Relaxed structures from a DFT study of the reaction N-H* + ZnEt2 → N-ZnEt* + C2H6 (first ligand exchange) on AlN(10-10), with one NH2 on each top Al and one H on each top N

They can include metastable forms and reference structures, such as a clean host or a free molecule. Learned potentials proposed many of the starting structures, and made any amorphous part.

A slab (Al48C4H46N60Zn), relaxed in r2SCAN+rVV10 with the first 72 atoms held:
159
Lattice="10.556 0 0 -4.6852 8.7729 0 0 0 30" pbc="T T F"
H 1.182 0.505 6
H 3.919 1.971 6
H 6.657 3.428 6
H -1.161 4.895 6
H 1.577 6.352 6
H 4.315 7.818 6
H 2.739 0.37 6.476
H 5.476 1.83 6.475
H 8.215 3.294 6.476
H 0.396 4.754 6.476
H 3.135 6.218 6.476
H 5.872 7.679 6.476
N 1.778 0.233 6.77
N 4.515 1.695 6.77
N 7.253 3.156 6.771
N -0.566 4.62 6.77
N 2.173 6.081 6.771
N 4.91 7.544 6.77
H 8.093 1.277 7.665
H 0.274 2.738 7.665
H 3.012 4.201 7.665
H 5.75 5.662 7.665
H -2.068 7.125 7.665
H 0.67 8.586 7.665
Al 1.391 0.721 8.49
Al 4.128 2.183 8.49
Al 6.866 3.645 8.49
Al -0.952 5.107 8.49
Al 1.786 6.569 8.49
Al 4.524 8.031 8.49
N 8.298 0.921 8.607
N 0.48 2.384 8.607
N 3.218 3.846 8.607
N 5.956 5.308 8.607
N -1.863 6.77 8.607
N 0.875 8.232 8.607
N 3.023 0.95 9.423
N 5.761 2.412 9.423
N -2.057 3.875 9.423
N 0.681 5.337 9.423
N 3.418 6.799 9.423
N -4.4 8.261 9.423
Al 6.633 0.752 9.457
Al 9.371 2.214 9.457
Al 1.553 3.676 9.457
Al 4.29 5.138 9.457
Al 7.028 6.6 9.457
Al -0.79 8.062 9.457
Al 0.003 0.001 11.213
N 6.924 0.212 11.232
Al 2.741 1.463 11.213
N -0.894 1.674 11.232
Al 5.479 2.925 11.213
N 1.843 3.136 11.232
Al -2.339 4.387 11.213
N 4.581 4.598 11.232
Al 0.398 5.849 11.213
N -3.237 6.06 11.232
Al 3.136 7.311 11.213
N -0.499 7.522 11.232
Al 5.278 0.001 12.131
N 1.648 0.213 12.116
Al 8.016 1.463 12.131
N 4.386 1.676 12.116
Al 0.198 2.925 12.131
N 7.124 3.138 12.116
Al 2.936 4.387 12.131
N -0.694 4.6 12.116
Al 5.673 5.849 12.131
N 2.043 6.062 12.116
Al -2.145 7.311 12.131
N 4.781 7.524 12.116
Al 1.368 0.73 13.905
N 8.293 0.942 13.919
Al 4.107 2.194 13.904
N 0.475 2.405 13.915
Al 6.847 3.658 13.904
N 3.215 3.869 13.919
Al -0.97 5.119 13.907
N 5.951 5.332 13.92
Al 1.765 6.582 13.908
N -1.867 6.79 13.918
Al 4.503 8.042 13.91
N 0.873 8.255 13.919
Al 6.65 0.729 14.823
N 3.015 0.94 14.797
Al -1.168 2.193 14.817
N 5.757 2.404 14.799
Al 1.566 3.655 14.817
N -2.063 3.868 14.803
Al 4.305 5.121 14.821
N 0.677 5.333 14.81
Al -3.51 6.58 14.824
N 3.407 6.795 14.817
Al -0.775 8.039 14.817
N -4.408 8.253 14.811
Al -0.002 0.026 16.59
N 6.922 0.215 16.624
Al 2.721 1.483 16.57
N -0.892 1.676 16.601
Al 5.467 2.954 16.569
N 1.839 3.137 16.596
Al -2.354 4.408 16.579
N 4.586 4.606 16.608
Al 0.385 5.864 16.591
N -3.233 6.064 16.614
Al 3.117 7.331 16.597
N -0.494 7.521 16.601
N 1.673 0.185 17.437
N 4.393 1.667 17.399
N 7.125 3.122 17.425
N -0.688 4.568 17.426
N 4.783 7.519 17.439
Al 8.03 1.459 17.534
Al 0.211 2.899 17.547
Al 2.957 4.345 17.538
Al 5.686 5.836 17.54
N 2.051 6.033 17.464
Al 0.586 8.77 17.522
Al -2.123 7.283 17.556
H 4.153 1.988 18.344
H 1.445 0.562 18.37
H 6.929 3.518 18.357
H -0.829 4.942 18.372
H 1.944 6.34 18.437
H 4.603 7.761 18.418
N 0.58 2.353 19.246
N 3.251 3.732 19.229
N 8.314 1.115 19.325
N 5.989 5.357 19.275
N -1.812 6.692 19.259
N 0.703 8.406 19.325
H 9.284 0.925 19.562
H 1.525 2.559 19.559
H 4.189 3.613 19.586
H -2.307 5.885 19.615
H 0.32 7.498 19.578
H 5.172 5.135 19.831
H 6.479 6.058 19.819
H 4.862 0.301 19.882
H 8.056 1.901 19.916
H -0.042 2.526 20.023
H 2.721 4.126 19.996
H 3.476 6.256 20.04
H -1.68 7.325 20.036
H 5.918 2.625 20.294
Zn 2.439 8.586 20.745
H 1.129 5.724 20.799
C 3.086 6.718 20.955
H 4.572 1.862 21.139
C 5.567 2.301 21.286
C 1.95 5.85 21.519
H 3.928 6.707 21.658
H 2.258 4.839 21.824
C 6.533 1.312 21.939
H 5.401 3.225 21.859
H 7.433 1.854 22.263
H 1.502 6.307 22.406
H 6.089 0.941 22.869

A slab (Al48C4H46N60Zn), relaxed in r2SCAN+rVV10 with the first 72 atoms held:
159
Lattice="10.556 0 0 -4.6852 8.7729 0 0 0 30" pbc="T T F"
H 1.182 0.505 6
H 3.919 1.971 6
H 6.657 3.428 6
H -1.161 4.895 6
H 1.577 6.352 6
H 4.315 7.818 6
H 2.739 0.37 6.476
H 5.476 1.83 6.475
H 8.215 3.294 6.476
H 0.396 4.754 6.476
H 3.135 6.218 6.476
H 5.872 7.679 6.476
N 1.778 0.233 6.77
N 4.515 1.695 6.77
N 7.253 3.156 6.771
N -0.566 4.62 6.77
N 2.173 6.081 6.771
N 4.91 7.544 6.77
H 8.093 1.277 7.665
H 0.274 2.738 7.665
H 3.012 4.201 7.665
H 5.75 5.662 7.665
H -2.068 7.125 7.665
H 0.67 8.586 7.665
Al 1.391 0.721 8.49
Al 4.128 2.183 8.49
Al 6.866 3.645 8.49
Al -0.952 5.107 8.49
Al 1.786 6.569 8.49
Al 4.524 8.031 8.49
N 8.298 0.921 8.607
N 0.48 2.384 8.607
N 3.218 3.846 8.607
N 5.956 5.308 8.607
N -1.863 6.77 8.607
N 0.875 8.232 8.607
N 3.023 0.95 9.423
N 5.761 2.412 9.423
N -2.057 3.875 9.423
N 0.681 5.337 9.423
N 3.418 6.799 9.423
N -4.4 8.261 9.423
Al 6.633 0.752 9.457
Al 9.371 2.214 9.457
Al 1.553 3.676 9.457
Al 4.29 5.138 9.457
Al 7.028 6.6 9.457
Al -0.79 8.062 9.457
Al 0.003 0.001 11.213
N 6.924 0.212 11.232
Al 2.741 1.463 11.213
N -0.894 1.674 11.232
Al 5.479 2.925 11.213
N 1.843 3.136 11.232
Al -2.339 4.387 11.213
N 4.581 4.598 11.232
Al 0.398 5.849 11.213
N -3.237 6.06 11.232
Al 3.136 7.311 11.213
N -0.499 7.522 11.232
Al 5.278 0.001 12.131
N 1.648 0.213 12.116
Al 8.016 1.463 12.131
N 4.386 1.676 12.116
Al 0.198 2.925 12.131
N 7.124 3.138 12.116
Al 2.936 4.387 12.131
N -0.694 4.6 12.116
Al 5.673 5.849 12.131
N 2.043 6.062 12.116
Al -2.145 7.311 12.131
N 4.781 7.524 12.116
Al 1.368 0.731 13.904
N 8.293 0.943 13.92
Al 4.108 2.194 13.904
N 0.477 2.406 13.916
Al 6.846 3.658 13.904
N 3.215 3.869 13.919
Al -0.97 5.118 13.908
N 5.95 5.332 13.92
Al 1.765 6.581 13.907
N -1.869 6.789 13.915
Al 4.503 8.042 13.91
N 0.872 8.255 13.919
Al 6.65 0.73 14.823
N 3.015 0.941 14.797
Al -1.167 2.195 14.817
N 5.757 2.405 14.802
Al 1.568 3.655 14.821
N -2.064 3.868 14.804
Al 4.304 5.12 14.823
N 0.678 5.331 14.81
Al -3.511 6.579 14.825
N 3.407 6.795 14.817
Al -0.778 8.038 14.813
N -4.407 8.252 14.809
Al 0 0.028 16.586
N 6.92 0.215 16.627
Al 2.719 1.484 16.57
N -0.889 1.678 16.599
Al 5.468 2.958 16.571
N 1.845 3.141 16.605
Al -2.354 4.407 16.581
N 4.586 4.608 16.611
Al 0.384 5.861 16.59
N -3.235 6.062 16.613
Al 3.115 7.331 16.596
N -0.499 7.515 16.592
N 1.674 0.183 17.435
N 4.391 1.671 17.398
N 7.125 3.121 17.431
N -0.686 4.565 17.426
N 4.782 7.524 17.431
Al 8.034 1.46 17.534
Al 5.685 5.841 17.542
N 2.051 6.034 17.468
Al 0.575 8.768 17.508
Al 0.214 2.899 17.552
Al 2.964 4.348 17.553
Al -2.124 7.281 17.557
H 4.161 1.977 18.349
H 1.446 0.569 18.365
H 6.928 3.503 18.368
H -0.838 4.949 18.368
H 1.938 6.344 18.438
H 4.61 7.762 18.411
N 0.607 2.35 19.242
N -1.838 6.651 19.249
N 8.334 1.129 19.322
N 3.268 3.782 19.261
N 5.945 5.383 19.288
N 0.629 8.38 19.299
H 0.322 7.442 19.539
H 9.281 0.848 19.559
H 1.543 2.588 19.562
H 4.191 3.582 19.622
H -2.379 5.866 19.586
H 4.72 0.222 19.849
H 5.101 5.157 19.8
H 8.155 1.949 19.896
H 6.414 6.077 19.857
H -0.022 2.466 20.024
H 2.746 4.179 20.033
H -1.668 7.255 20.041
H 3.474 6.561 20.171
H 6.117 2.455 20.713
Zn 6.962 0.026 20.75
H 1.151 5.824 20.848
C 3.01 6.979 21.078
H 4.013 1.217 21.439
C 6.162 1.699 21.52
C 1.945 5.999 21.588
H 3.828 7.024 21.808
H 2.339 5.01 21.864
C 4.768 1.586 22.148
H 6.839 2.139 22.264
H 4.378 2.541 22.522
H 1.442 6.383 22.48
H 4.764 0.887 22.988

A slab (Al48C4H46N60Zn), relaxed in r2SCAN+rVV10 with the first 72 atoms held:
159
Lattice="10.556 0 0 -4.6852 8.7729 0 0 0 30" pbc="T T F"
H 1.182 0.505 6
H 3.919 1.971 6
H 6.657 3.428 6
H -1.161 4.895 6
H 1.577 6.352 6
H 4.315 7.818 6
H 2.739 0.37 6.476
H 5.476 1.83 6.475
H 8.215 3.294 6.476
H 0.396 4.754 6.476
H 3.135 6.218 6.476
H 5.872 7.679 6.476
N 1.778 0.233 6.77
N 4.515 1.695 6.77
N 7.253 3.156 6.771
N -0.566 4.62 6.77
N 2.173 6.081 6.771
N 4.91 7.544 6.77
H 8.093 1.277 7.665
H 0.274 2.738 7.665
H 3.012 4.201 7.665
H 5.75 5.662 7.665
H -2.068 7.125 7.665
H 0.67 8.586 7.665
Al 1.391 0.721 8.49
Al 4.128 2.183 8.49
Al 6.866 3.645 8.49
Al -0.952 5.107 8.49
Al 1.786 6.569 8.49
Al 4.524 8.031 8.49
N 8.298 0.921 8.607
N 0.48 2.384 8.607
N 3.218 3.846 8.607
N 5.956 5.308 8.607
N -1.863 6.77 8.607
N 0.875 8.232 8.607
N 3.023 0.95 9.423
N 5.761 2.412 9.423
N -2.057 3.875 9.423
N 0.681 5.337 9.423
N 3.418 6.799 9.423
N -4.4 8.261 9.423
Al 6.633 0.752 9.457
Al 9.371 2.214 9.457
Al 1.553 3.676 9.457
Al 4.29 5.138 9.457
Al 7.028 6.6 9.457
Al -0.79 8.062 9.457
Al 0.003 0.001 11.213
N 6.924 0.212 11.232
Al 2.741 1.463 11.213
N -0.894 1.674 11.232
Al 5.479 2.925 11.213
N 1.843 3.136 11.232
Al -2.339 4.387 11.213
N 4.581 4.598 11.232
Al 0.398 5.849 11.213
N -3.237 6.06 11.232
Al 3.136 7.311 11.213
N -0.499 7.522 11.232
Al 5.278 0.001 12.131
N 1.648 0.213 12.116
Al 8.016 1.463 12.131
N 4.386 1.676 12.116
Al 0.198 2.925 12.131
N 7.124 3.138 12.116
Al 2.936 4.387 12.131
N -0.694 4.6 12.116
Al 5.673 5.849 12.131
N 2.043 6.062 12.116
Al -2.145 7.311 12.131
N 4.781 7.524 12.116
Al 1.37 0.731 13.907
N 8.293 0.944 13.921
Al 4.107 2.193 13.905
N 0.477 2.405 13.917
Al 6.845 3.655 13.905
N 3.213 3.869 13.917
Al -0.973 5.119 13.904
N 5.952 5.33 13.916
Al 1.764 6.581 13.907
N -1.865 6.794 13.917
Al 4.502 8.045 13.905
N 0.873 8.256 13.924
Al 6.652 0.73 14.83
N 3.017 0.943 14.805
Al -1.167 2.194 14.82
N 5.753 2.401 14.803
Al 1.568 3.654 14.821
N -2.063 3.867 14.799
Al 4.306 5.12 14.815
N 0.673 5.33 14.807
Al -3.511 6.581 14.817
N 3.409 6.796 14.811
Al -0.775 8.042 14.824
N 6.145 8.253 14.806
Al -0.008 0.025 16.583
N 6.935 0.219 16.638
Al 2.724 1.482 16.583
N -0.891 1.679 16.607
Al 5.46 2.948 16.574
N 1.847 3.141 16.605
Al -2.353 4.41 16.573
N 4.585 4.605 16.596
Al 0.371 5.863 16.582
N -3.227 6.067 16.596
Al 3.123 7.335 16.586
N -0.493 7.525 16.615
N 1.657 0.185 17.421
N 4.392 1.657 17.435
N 7.123 3.125 17.411
N -0.689 4.566 17.434
N 2.042 6.043 17.422
N 4.786 7.504 17.44
Al 8.031 1.477 17.543
Al 2.959 4.369 17.525
Al 5.702 5.824 17.53
Al -2.134 7.294 17.549
Al 0.604 8.764 17.548
Al 0.22 2.9 17.558
H 6.884 3.494 18.344
H 1.444 0.572 18.354
H 4.194 2.013 18.38
H -0.912 4.937 18.37
H 1.916 6.302 18.401
H 4.649 7.747 18.424
N 0.674 2.356 19.235
N 3.289 3.937 19.249
N 6.108 5.321 19.214
N -1.805 6.745 19.263
N 0.825 8.455 19.346
N 8.334 1.302 19.367
H 1.619 2.572 19.537
H 7.066 5.372 19.535
H 9.175 0.806 19.645
H 4.234 3.941 19.61
H -0.907 7.006 19.647
H 8.447 2.236 19.757
H 1.171 7.599 19.761
H 0.034 8.743 19.914
H 0.078 2.371 20.048
H 2.678 4.164 20.022
H 5.503 5.412 20.016
H 3.528 6.788 20.049
H -2.492 6.924 19.984
H 5.742 3.047 20.456
H 4.816 7.688 20.846
Zn 6.856 0.758 20.935
H 3.779 1.531 21.018
C 3.907 7.102 21.033
C 5.782 2.382 21.329
H 4.241 6.176 21.53
C 4.36 2.043 21.797
C 2.871 7.89 21.825
H 3.764 2.921 22.079
H 6.278 2.975 22.109
H 2.024 7.229 22.062
H 4.374 1.378 22.665
H 3.292 8.153 22.801

A slab (Al48C4H46N60Zn), relaxed in r2SCAN+rVV10 with the first 72 atoms held:
159
Lattice="10.556 0 0 -4.6852 8.7729 0 0 0 30" pbc="T T F"
H 1.182 0.505 6
H 3.92 1.971 6
H 6.657 3.428 6
H -1.161 4.895 6
H 1.577 6.352 6
H 4.315 7.818 6
H 2.739 0.37 6.476
H 5.476 1.83 6.475
H 8.215 3.294 6.476
H 0.396 4.754 6.476
H 3.135 6.218 6.476
H 5.872 7.679 6.476
N 1.778 0.233 6.77
N 4.515 1.695 6.77
N 7.253 3.156 6.77
N -0.566 4.62 6.77
N 2.173 6.081 6.771
N 4.91 7.544 6.77
H 8.093 1.277 7.665
H 0.274 2.738 7.665
H 3.012 4.201 7.665
H 5.75 5.662 7.665
H -2.068 7.125 7.665
H 0.67 8.586 7.665
Al 1.391 0.721 8.49
Al 4.128 2.183 8.49
Al 6.866 3.645 8.49
Al -0.952 5.107 8.49
Al 1.786 6.569 8.49
Al 4.524 8.031 8.49
N 8.298 0.921 8.608
N 0.48 2.384 8.607
N 3.218 3.846 8.607
N 5.956 5.308 8.607
N -1.863 6.77 8.607
N 0.875 8.232 8.607
N 3.023 0.95 9.423
N 5.761 2.412 9.423
N -2.057 3.875 9.423
N 0.681 5.337 9.423
N 3.418 6.799 9.423
N -4.4 8.261 9.423
Al 6.633 0.752 9.457
Al 9.371 2.214 9.457
Al 1.553 3.676 9.457
Al 4.29 5.138 9.457
Al 7.028 6.6 9.457
Al -0.79 8.062 9.457
Al 0.003 0.001 11.213
N 6.924 0.212 11.232
Al 2.741 1.463 11.213
N -0.894 1.674 11.232
Al 5.479 2.925 11.213
N 1.844 3.136 11.232
Al -2.339 4.387 11.213
N 4.581 4.598 11.232
Al 0.398 5.849 11.213
N -3.237 6.06 11.232
Al 3.136 7.311 11.213
N -0.499 7.522 11.232
Al 5.278 0.001 12.131
N 1.648 0.214 12.116
Al 8.016 1.463 12.131
N 4.386 1.676 12.116
Al 0.198 2.925 12.131
N 7.124 3.138 12.116
Al 2.936 4.387 12.131
N -0.694 4.6 12.116
Al 5.673 5.849 12.131
N 2.043 6.062 12.116
Al -2.145 7.311 12.131
N 4.781 7.524 12.116
Al 1.37 0.73 13.907
N 8.291 0.944 13.92
Al 4.108 2.194 13.904
N 0.476 2.405 13.92
Al 6.845 3.656 13.906
N 3.214 3.869 13.919
Al -0.973 5.12 13.902
N 5.952 5.33 13.92
Al 1.765 6.58 13.907
N -1.865 6.795 13.921
Al 4.501 8.044 13.903
N 0.873 8.254 13.923
Al 6.649 0.73 14.828
N 3.02 0.943 14.803
Al -1.172 2.195 14.819
N 5.752 2.402 14.803
Al 1.568 3.654 14.821
N -2.062 3.871 14.8
Al 4.307 5.118 14.821
N 0.671 5.328 14.805
Al -3.511 6.584 14.822
N 3.412 6.794 14.808
Al -0.771 8.042 14.826
N 6.142 8.253 14.801
Al 10.54 0.027 16.575
N 6.93 0.215 16.628
Al 2.727 1.483 16.579
N 9.65 1.677 16.605
Al 5.46 2.944 16.577
N 1.849 3.143 16.609
Al -2.354 4.419 16.572
N 4.585 4.603 16.608
Al 0.379 5.861 16.578
N -3.224 6.076 16.609
Al 3.122 7.334 16.581
N -0.486 7.52 16.621
N 1.648 0.194 17.399
N 4.398 1.644 17.438
N 7.123 3.142 17.403
N -0.687 4.568 17.437
N 2.047 6.037 17.413
N 4.786 7.504 17.437
Al 8.014 1.483 17.545
Al 0.218 2.882 17.546
Al 2.956 4.371 17.539
Al 5.7 5.823 17.541
Al -2.131 7.324 17.546
Al 0.613 8.742 17.56
H 1.432 0.607 18.325
H 6.898 3.511 18.339
H 4.175 2.001 18.376
H -0.865 4.859 18.401
H 1.865 6.375 18.362
H 4.65 7.789 18.409
N 0.586 2.275 19.214
N 6.089 5.301 19.246
N 8.1 1.258 19.342
N 3.288 3.903 19.266
N -1.857 7.045 19.312
N 0.944 8.299 19.359
H 4.235 3.987 19.614
H 7.005 5.614 19.559
H 6.252 0.273 19.689
H 1.41 2.572 19.717
H -1.107 6.557 19.778
H 0.049 8.379 19.843
H 8.498 0.508 19.887
H -0.154 2.051 19.864
H 8.024 2.068 19.943
H 2.661 4.154 20.019
H 5.448 5.474 20.009
H -2.477 7.421 20.017
H 0.098 4.841 20.283
H 4.306 7.36 20.374
Zn 1.805 6.762 20.72
C 0.439 5.397 21.168
C 3.642 7.268 21.246
H -0.454 5.904 21.558
H 3.626 8.266 21.706
H 4.268 5.252 21.844
H 1.8 3.832 21.904
C 0.909 4.383 22.22
C 4.267 6.275 22.235
H 0.144 3.634 22.455
H 5.302 6.522 22.498
H 1.175 4.877 23.157
H 3.699 6.239 23.167

A slab (Al48H36N60), relaxed in r2SCAN+rVV10 with the first 72 atoms held:
144
Lattice="10.556 0 0 -4.6852 8.7729 0 0 0 30" pbc="T T F"
H 1.182 0.505 6
H 3.92 1.971 6
H 6.657 3.428 6
H -1.161 4.895 6
H 1.577 6.352 6
H 4.315 7.818 6
H 2.739 0.37 6.476
H 5.476 1.83 6.475
H 8.215 3.294 6.476
H 0.396 4.754 6.476
H 3.135 6.218 6.476
H 5.872 7.679 6.476
N 1.778 0.233 6.77
N 4.515 1.695 6.77
N 7.253 3.156 6.77
N -0.566 4.62 6.77
N 2.173 6.081 6.771
N 4.91 7.544 6.77
H 8.093 1.277 7.665
H 0.274 2.738 7.665
H 3.012 4.201 7.665
H 5.75 5.662 7.665
H -2.068 7.125 7.665
H 0.67 8.586 7.665
Al 1.391 0.721 8.49
Al 4.128 2.183 8.49
Al 6.866 3.645 8.49
Al -0.952 5.107 8.49
Al 1.786 6.569 8.49
Al 4.524 8.031 8.49
N 8.298 0.921 8.608
N 0.48 2.384 8.607
N 3.218 3.846 8.607
N 5.956 5.308 8.607
N -1.863 6.77 8.607
N 0.875 8.232 8.607
N 3.023 0.95 9.423
N 5.761 2.412 9.423
N -2.057 3.875 9.423
N 0.681 5.337 9.423
N 3.418 6.799 9.423
N -4.4 8.261 9.423
Al 6.633 0.752 9.457
Al 9.371 2.214 9.457
Al 1.553 3.676 9.457
Al 4.29 5.138 9.457
Al 7.028 6.6 9.457
Al -0.79 8.062 9.457
Al 0.003 0.001 11.213
N 6.924 0.212 11.232
Al 2.741 1.463 11.213
N -0.894 1.674 11.232
Al 5.479 2.925 11.213
N 1.844 3.136 11.232
Al -2.339 4.387 11.213
N 4.581 4.598 11.232
Al 0.398 5.849 11.213
N -3.237 6.06 11.232
Al 3.136 7.311 11.213
N -0.499 7.522 11.232
Al 5.278 0.001 12.131
N 1.648 0.214 12.116
Al 8.016 1.463 12.131
N 4.386 1.676 12.116
Al 0.198 2.925 12.131
N 7.124 3.138 12.116
Al 2.936 4.387 12.131
N -0.694 4.6 12.116
Al 5.673 5.849 12.131
N 2.043 6.062 12.116
Al -2.145 7.311 12.131
N 4.781 7.524 12.116
Al 1.371 0.735 13.906
N 8.301 0.947 13.917
Al 4.108 2.194 13.906
N 0.475 2.406 13.925
Al 6.844 3.658 13.906
N 3.214 3.868 13.923
Al -0.972 5.117 13.906
N 5.951 5.33 13.924
Al 1.769 6.573 13.912
N -1.873 6.788 13.917
Al 4.503 8.042 13.905
N 0.872 8.253 13.919
Al 6.657 0.729 14.808
N 3.017 0.94 14.803
Al -1.17 2.194 14.821
N 5.757 2.403 14.803
Al 1.567 3.666 14.829
N -2.066 3.867 14.81
Al 4.297 5.124 14.83
N 0.663 5.327 14.796
Al -3.514 6.581 14.82
N 3.42 6.8 14.796
Al -0.777 8.032 14.808
N -4.405 8.256 14.809
Al -0.013 0.025 16.577
N 6.94 0.211 16.596
Al 2.731 1.494 16.577
N 9.651 1.674 16.626
Al 5.456 2.947 16.577
N 1.84 3.136 16.62
Al -2.354 4.413 16.578
N 4.585 4.602 16.62
Al 0.456 5.867 16.602
N -3.229 6.071 16.626
Al 3.085 7.274 16.601
N -0.505 7.51 16.596
N 1.655 0.201 17.434
N 4.414 1.62 17.419
N 7.129 3.124 17.435
N -0.688 4.589 17.419
N 2.047 6.053 17.449
N 4.785 7.513 17.418
Al 0.608 8.745 17.431
Al 8.006 1.448 17.534
Al 0.208 2.909 17.523
Al 5.68 5.832 17.523
Al -2.128 7.312 17.532
Al 2.91 4.437 17.566
H 4.173 2.072 18.321
H 1.471 0.6 18.365
H 6.898 3.499 18.365
H -0.811 4.848 18.397
H 4.641 7.762 18.395
H 1.426 7.216 19.01
N 3.315 3.674 19.191
N 0.941 8.111 19.219
N 8.013 1.065 19.346
N 0.42 2.402 19.278
N 5.984 5.374 19.278
N -1.816 7.089 19.347
H -0.391 1.959 19.692
H 2.667 3.134 19.743
H 4.12 3.91 19.75
H 6.794 5.816 19.695
H 0.057 7.908 19.7
H 1.591 8.737 19.709
H 8.578 0.356 19.795
H -1.574 6.214 19.794
H 5.23 5.45 19.95
H 7.976 1.853 19.982
H 0.766 3.073 19.953
H -2.442 7.573 19.98

A slab (Al48C2H40N60Zn), relaxed in r2SCAN+rVV10 with the first 72 atoms held:
151
Lattice="10.556 0 0 -4.6852 8.7729 0 0 0 30" pbc="T T F"
H 1.182 0.505 6
H 3.919 1.971 6
H 6.657 3.428 6
H -1.161 4.895 6
H 1.577 6.352 6
H 4.315 7.818 6
H 2.739 0.37 6.476
H 5.476 1.83 6.475
H 8.215 3.294 6.476
H 0.396 4.754 6.476
H 3.135 6.218 6.476
H 5.872 7.679 6.476
N 1.778 0.233 6.77
N 4.515 1.695 6.77
N 7.253 3.156 6.771
N -0.566 4.62 6.77
N 2.173 6.081 6.771
N 4.91 7.544 6.77
H 8.093 1.277 7.665
H 0.274 2.738 7.665
H 3.012 4.201 7.665
H 5.75 5.662 7.665
H -2.068 7.125 7.665
H 0.67 8.586 7.665
Al 1.391 0.721 8.49
Al 4.128 2.183 8.49
Al 6.866 3.645 8.49
Al -0.952 5.107 8.49
Al 1.786 6.569 8.49
Al 4.524 8.031 8.49
N 8.298 0.921 8.607
N 0.48 2.384 8.607
N 3.218 3.846 8.607
N 5.956 5.308 8.607
N -1.863 6.77 8.607
N 0.875 8.232 8.607
N 3.023 0.95 9.423
N 5.761 2.412 9.423
N -2.057 3.875 9.423
N 0.681 5.337 9.423
N 3.418 6.799 9.423
N -4.4 8.261 9.423
Al 6.633 0.752 9.457
Al 9.371 2.214 9.457
Al 1.553 3.676 9.457
Al 4.29 5.138 9.457
Al 7.028 6.6 9.457
Al -0.79 8.062 9.457
Al 0.003 0.001 11.213
N 6.924 0.212 11.232
Al 2.741 1.463 11.213
N -0.894 1.674 11.232
Al 5.479 2.925 11.213
N 1.843 3.136 11.232
Al -2.339 4.387 11.213
N 4.581 4.598 11.232
Al 0.398 5.849 11.213
N -3.237 6.06 11.232
Al 3.136 7.311 11.213
N -0.499 7.522 11.232
Al 5.278 0.001 12.131
N 1.648 0.213 12.116
Al 8.016 1.463 12.131
N 4.386 1.676 12.116
Al 0.198 2.925 12.131
N 7.124 3.138 12.116
Al 2.936 4.387 12.131
N -0.694 4.6 12.116
Al 5.673 5.849 12.131
N 2.043 6.062 12.116
Al -2.145 7.311 12.131
N 4.781 7.524 12.116
Al 1.371 0.733 13.906
N 8.295 0.945 13.92
Al 4.109 2.192 13.91
N 0.477 2.406 13.921
Al 6.842 3.654 13.909
N 3.215 3.867 13.921
Al -0.973 5.116 13.904
N 5.955 5.331 13.917
Al 1.765 6.579 13.903
N -1.864 6.792 13.918
Al 4.502 8.044 13.903
N 0.872 8.255 13.92
Al 6.646 0.738 14.821
N 3.012 0.943 14.806
Al -1.168 2.194 14.821
N 5.751 2.41 14.816
Al 1.572 3.649 14.822
N 8.489 3.865 14.804
Al 4.313 5.114 14.817
N 0.674 5.323 14.799
Al -3.509 6.581 14.815
N 3.414 6.788 14.797
Al -0.774 8.045 14.821
N -4.407 8.254 14.802
Al -0.01 0.026 16.573
N 6.935 0.225 16.606
Al 2.765 1.472 16.6
N -0.881 1.686 16.615
Al 5.435 2.912 16.616
N 1.862 3.132 16.62
Al 8.198 4.406 16.576
N 4.595 4.604 16.611
Al 0.378 5.873 16.567
N -3.23 6.065 16.605
Al 3.116 7.339 16.564
N -0.497 7.526 16.608
N 1.651 0.185 17.435
N 7.124 3.12 17.44
N -0.689 4.575 17.418
N 2.048 6.04 17.402
N 4.78 7.508 17.416
Al 5.291 0.003 17.539
Al 8.038 1.449 17.538
N 4.385 1.648 17.491
Al 0.226 2.92 17.542
Al 2.952 4.393 17.498
Al 5.694 5.852 17.524
Al -2.122 7.29 17.542
H 1.822 6.413 18.336
H 1.443 0.509 18.386
H 6.952 3.426 18.401
H -0.894 4.941 18.358
H 4.57 7.875 18.354
N 1.067 8.169 19.217
N 8.415 0.957 19.261
N 0.536 2.488 19.296
N 3.37 3.997 19.272
N 5.976 5.446 19.298
N -1.742 6.761 19.253
Zn 3.936 1.999 19.373
H 4.259 4.441 19.534
H 2.035 8.323 19.483
H 9.362 1.145 19.574
H 6.946 5.35 19.581
H -0.791 6.924 19.565
H 1.457 2.485 19.711
H 7.791 1.17 20.028
H -0.103 2.8 20.016
H 2.692 4.224 19.991
H 5.546 6.044 19.996
H -2.356 6.995 20.022
H 0.501 8.393 20.024
H 3.549 0.241 21.244
C 3.762 1.314 21.203
H 5.896 1.115 21.646
H 2.893 1.801 21.662
C 5.014 1.637 22.031
H 5.247 2.705 22.012
H 4.909 1.349 23.082
